Relaxed crystal structures

ScMnNi4 (F-43m), relaxed in r2SCAN:
{"group": "F-43m", "cell": {"a": 6.727}, "sites": [["Mn", "4a", 0, 0, 0], ["Sc", "4c", 0.25, 0.25, 0.25], ["Ni", "16e", 0.6256, 0.6256, 0.6256]]}

LaMnNi4 (Cmmm), relaxed in r2SCAN:
{"group": "Cmmm", "cell": {"a": 5.062, "b": 8.676, "c": 4.034}, "sites": [["La", "2a", 0, 0, 0], ["Mn", "2c", 0.5, 0, 0.5], ["Ni", "4i", 0, 0.3231, 0], ["Ni", "4f", 0.25, 0.25, 0.5]]}

ZrMnNi4 (F-43m), relaxed in r2SCAN:
{"group": "F-43m", "cell": {"a": 6.746}, "sites": [["Mn", "4a", 0, 0, 0], ["Zr", "4c", 0.25, 0.25, 0.25], ["Ni", "16e", 0.6259, 0.6259, 0.6259]]}

MgMnCu4 (F-43m), relaxed in r2SCAN:
{"group": "F-43m", "cell": {"a": 6.869}, "sites": [["Mn", "4a", 0, 0, 0], ["Mg", "4c", 0.25, 0.25, 0.25], ["Cu", "16e", 0.6251, 0.6251, 0.6251]]}

MnCu4In (F-43m), relaxed in r2SCAN:
{"group": "F-43m", "cell": {"a": 6.91}, "sites": [["Mn", "4a", 0, 0, 0], ["In", "4c", 0.25, 0.25, 0.25], ["Cu", "16e", 0.6254, 0.6254, 0.6254]]}

MnNi4Ga (Cmcm), relaxed in r2SCAN:
{"group": "Cmcm", "cell": {"a": 3.601, "b": 10.897, "c": 6.953}, "sites": [["Mn", "4c", 0, 0.6614, 0.25], ["Ga", "4c", 0, 0.3382, 0.25], ["Ni", "4c", 0, -0.0003, 0.25], ["Ni", "4b", 0, 0.5, 0], ["Ni", "8f", 0, 0.1641, -0.001]]}

MnNi4Al (Cmcm), relaxed in r2SCAN:
{"group": "Cmcm", "cell": {"a": 3.602, "b": 10.899, "c": 6.917}, "sites": [["Mn", "4c", 0, 0.661, 0.25], ["Al", "4c", 0, 0.3393, 0.25], ["Ni", "4c", 0, -0.0005, 0.25], ["Ni", "4b", 0, 0.5, 0], ["Ni", "8f", 0, 0.1646, -0.0011]]}

MnNi4Al (Cmcm), relaxed in PBE:
{"group": "Cmcm", "cell": {"a": 3.622, "b": 10.951, "c": 6.991}, "sites": [["Mn", "4c", 0, 0.6609, 0.25], ["Al", "4c", 0, 0.3387, 0.25], ["Ni", "4c", 0, 0.0012, 0.25], ["Ni", "4b", 0, 0.5, 0], ["Ni", "8f", 0, 0.1654, -0.0001]]}

MnBe4Al (F-43m), relaxed in r2SCAN:
{"group": "F-43m", "cell": {"a": 6.123}, "sites": [["Mn", "4a", 0, 0, 0], ["Al", "4c", 0.25, 0.25, 0.25], ["Be", "16e", 0.6264, 0.6264, 0.6264]]}

MnBe4Zn (F-43m), relaxed in PBE:
{"group": "F-43m", "cell": {"a": 6.108}, "sites": [["Mn", "4a", 0, 0, 0], ["Zn", "4c", 0.25, 0.25, 0.25], ["Be", "16e", 0.6267, 0.6267, 0.6267]]}

MnCuBe4 (F-43m), relaxed in PBE:
{"group": "F-43m", "cell": {"a": 6.058}, "sites": [["Mn", "4a", 0, 0, 0], ["Cu", "4c", 0.25, 0.25, 0.25], ["Be", "16e", 0.6256, 0.6256, 0.6256]]}

MnBe4Zn (F-43m), relaxed in r2SCAN:
{"group": "F-43m", "cell": {"a": 6.15}, "sites": [["Mn", "4a", 0, 0, 0], ["Zn", "4c", 0.25, 0.25, 0.25], ["Be", "16e", 0.6269, 0.6269, 0.6269]]}

LuMnNi4 (F-43m), relaxed in r2SCAN:
{"group": "F-43m", "cell": {"a": 6.815}, "sites": [["Mn", "4a", 0, 0, 0], ["Lu", "4c", 0.25, 0.25, 0.25], ["Ni", "16e", 0.6258, 0.6258, 0.6258]]}
